Relaxed crystal structures

Cs2LiInH6 (P-3m1), relaxed in r2SCANh:
{"group": "P-3m1", "cell": {"a": 6.33, "c": 5.147}, "sites": [["Cs", "2d", "1/3", "2/3", 0.2401], ["Li", "1a", 0, 0, 0], ["In", "1b", 0, 0, 0.5], ["H", "6i", 0.1401, 0.8599, 0.7347]]}

Cs2NaInH6 (Fm-3m), relaxed in r2SCANh:
{"group": "Fm-3m", "cell": {"a": 8.842}, "sites": [["Cs", "8c", 0.25, 0.25, 0.25], ["Na", "4b", 0.5, 0.5, 0.5], ["In", "4a", 0, 0, 0], ["H", "24e", 0.223, 0, 0]]}

Rb2RhInH6 (Fm-3m), relaxed in r2SCANh:
{"group": "Fm-3m", "cell": {"a": 8.375}, "sites": [["Rb", "8c", 0.25, 0.25, 0.25], ["Rh", "4b", 0.5, 0.5, 0.5], ["In", "4a", 0, 0, 0], ["H", "24e", 0.2988, 0, 0]]}

K2IrInH6 (Fm-3m), relaxed in r2SCANh:
{"group": "Fm-3m", "cell": {"a": 8.175}, "sites": [["K", "8c", 0.25, 0.25, 0.25], ["Ir", "4b", 0.5, 0.5, 0.5], ["In", "4a", 0, 0, 0], ["H", "24e", 0.294, 0, 0]]}

K2NaInH6 (Fm-3m), relaxed in r2SCANh:
{"group": "Fm-3m", "cell": {"a": 8.383}, "sites": [["K", "8c", 0.25, 0.25, 0.25], ["Na", "4a", 0, 0, 0], ["In", "4b", 0.5, 0.5, 0.5], ["H", "24e", 0.2677, 0, 0]]}

Cs2YInH6 (Fm-3m), relaxed in r2SCAN:
{"group": "Fm-3m", "cell": {"a": 9.501}, "sites": [["Cs", "8c", 0.25, 0.25, 0.25], ["Y", "4b", 0.5, 0.5, 0.5], ["In", "4a", 0, 0, 0], ["H", "24e", 0.2702, 0, 0]]}

Rb2InH2(BH4) (P21/m), relaxed in r2SCAN:
{"group": "P2_1/m", "cell": {"a": 6.589, "b": 4.92, "c": 12.387, "beta": 110.41}, "sites": [["Rb", "2e", 0.5523, 0.75, 0.1796], ["Rb", "2e", 0.1807, 0.25, 0.3863], ["B", "2e", 0.6967, 0.25, 0.4112], ["In", "2e", 0.0181, 0.25, 0.0571], ["H", "2e", 0.2745, 0.25, 0.1785], ["H", "2e", 0.8279, 0.25, 0.1368], ["H", "2e", 0.7455, 0.25, 0.3249], ["H", "2e", 0.8608, 0.25, 0.4979], ["H", "4f", 0.5898, 0.0461, 0.4105]]}

Rb2InH2(BH4) (P21/m), relaxed in r2SCANh:
{"group": "P2_1/m", "cell": {"a": 6.585, "b": 4.911, "c": 12.381, "beta": 110.42}, "sites": [["Rb", "2e", 0.5512, 0.75, 0.1793], ["Rb", "2e", 0.1808, 0.25, 0.3865], ["B", "2e", 0.6967, 0.25, 0.4111], ["In", "2e", 0.0178, 0.25, 0.0572], ["H", "2e", 0.2735, 0.25, 0.1788], ["H", "2e", 0.8271, 0.25, 0.1363], ["H", "2e", 0.7455, 0.25, 0.3248], ["H", "2e", 0.8607, 0.25, 0.4978], ["H", "4f", 0.5898, 0.046, 0.4104]]}

K2InH2(BH4) (P21/m), relaxed in r2SCAN:
{"group": "P2_1/m", "cell": {"a": 6.22, "b": 4.861, "c": 12.025, "beta": 106.96}, "sites": [["K", "2e", 0.5468, 0.75, 0.1592], ["K", "2e", 0.2041, 0.25, 0.4132], ["B", "2e", 0.6967, 0.25, 0.4004], ["In", "2e", -0.0127, 0.25, 0.0552], ["H", "2e", 0.1898, 0.25, 0.1983], ["H", "2e", 0.7127, 0.25, 0.0864], ["H", "2e", 0.7764, 0.25, 0.3192], ["H", "2e", 0.8463, 0.25, 0.4937], ["H", "4f", 0.5812, 0.0436, 0.3943]]}

K2InH2(BH4) (P21/c), relaxed in r2SCAN:
{"group": "P2_1/c", "cell": {"a": 5.925, "b": 4.928, "c": 23.674, "beta": 102.77}, "sites": [["K", "4e", 0.0372, 0.0096, 0.3231], ["K", "4e", 0.2891, 0.6707, 0.5444], ["In", "4e", 0.4898, 0.5178, 0.2786], ["B", "4e", 0.2109, 0.1494, 0.4494], ["H", "4e", 0.0464, 0.5047, 0.9455], ["H", "4e", 0.1466, 0.1295, 0.928], ["H", "4e", 0.2044, 0.5146, 0.2979], ["H", "4e", 0.3082, 0.1761, 0.5003], ["H", "4e", 0.3116, 0.0306, 0.1508], ["H", "4e", 0.3451, 0.0466, 0.4233]]}

K2InH2(BH4) (P21/c), relaxed in r2SCANh:
{"group": "P2_1/c", "cell": {"a": 5.92, "b": 4.932, "c": 23.611, "beta": 102.67}, "sites": [["K", "4e", 0.0376, 0.009, 0.3229], ["K", "4e", 0.2889, 0.6707, 0.5445], ["In", "4e", 0.4888, 0.5177, 0.2785], ["B", "4e", 0.2113, 0.1494, 0.4494], ["H", "4e", 0.0475, 0.5051, 0.9457], ["H", "4e", 0.1464, 0.13, 0.9281], ["H", "4e", 0.2039, 0.5141, 0.2978], ["H", "4e", 0.309, 0.1762, 0.5003], ["H", "4e", 0.3117, 0.0313, 0.1511], ["H", "4e", 0.3454, 0.0475, 0.4231]]}

K2InH2(BH4) (P21/m), relaxed in r2SCANh:
{"group": "P2_1/m", "cell": {"a": 6.196, "b": 4.847, "c": 22.372, "beta": 92.71}, "sites": [["In", "2e", 0.7142, 0.25, 0.167], ["In", "2e", 0.7556, 0.75, 0.107], ["K", "2e", 0.2538, 0.25, 0.0565], ["K", "2e", 0.1851, 0.75, 0.2264], ["K", "2e", 0.73, 0.25, 0.3468], ["K", "2e", 0.2432, 0.75, 0.4474], ["B", "2e", 0.2316, 0.25, 0.3469], ["B", "2e", 0.7429, 0.75, 0.4465], ["H", "2e", 0.8626, 0.25, 0.2394], ["H", "2e", 0.4288, 0.25, 0.1884], ["H", "2e", 0.5371, 0.75, 0.0497], ["H", "2e", -0.0103, 0.75, 0.0596], ["H", "2e", 0.3388, 0.25, 0.3026], ["H", "2e", 0.3476, 0.25, 0.3927], ["H", "4f", 0.1186, 0.0428, 0.346], ["H", "2e", 0.6279, 0.75, 0.4004], ["H", "2e", 0.6333, 0.75, 0.4903], ["H", "4f", 0.8555, 0.5433, 0.4477]]}

K2InH2(BH4) (P-1), relaxed in r2SCANh:
{"group": "P-1", "cell": {"a": 6.216, "b": 4.912, "c": 22.038, "alpha": 85.15, "beta": 91.44, "gamma": 91.83}, "sites": [["In", "2i", 0.6777, 0.1832, 0.1712], ["In", "2i", 0.7326, 0.708, 0.1114], ["K", "2i", 0.2483, 0.2219, 0.0547], ["K", "2i", 0.1886, 0.6164, 0.2119], ["K", "2i", 0.742, 0.8159, 0.3461], ["K", "2i", 0.2459, 0.2657, 0.445], ["B", "2i", 0.242, 0.8073, 0.3439], ["B", "2i", 0.7455, 0.276, 0.4468], ["H", "2i", 0.7811, 0.1889, 0.2487], ["H", "2i", 0.3813, 0.1573, 0.181], ["H", "2i", 0.5276, 0.7372, 0.0506], ["H", "2i", 0.9791, 0.73, 0.0659], ["H", "2i", 0.3659, 0.8414, 0.3019], ["H", "2i", 0.3425, 0.7773, 0.3922], ["H", "2i", 0.1278, 0.603, 0.3376], ["H", "2i", 0.1337, 0.0101, 0.3429], ["H", "2i", 0.6363, 0.2913, 0.3997], ["H", "2i", 0.6317, 0.2609, 0.4912], ["H", "2i", 0.8524, 0.0707, 0.4486], ["H", "2i", 0.8638, 0.4791, 0.4477]]}

K2InH2(BH4) (P21/m), relaxed in r2SCAN:
{"group": "P2_1/m", "cell": {"a": 5.09, "b": 4.885, "c": 13.492, "beta": 100.1}, "sites": [["K", "2e", 0.0373, 0.25, 0.1407], ["K", "2e", 0.3151, 0.25, 0.6244], ["In", "2e", 0.5132, 0.25, 0.9488], ["B", "2e", 0.1925, 0.25, 0.3819], ["H", "2e", 0.3049, 0.25, 0.8247], ["H", "2e", 0.3552, 0.25, 0.3244], ["H", "2e", 0.842, 0.25, 0.9133], ["H", "2e", 0.9645, 0.25, 0.3334], ["H", "4f", 0.2245, 0.0438, 0.4344]]}
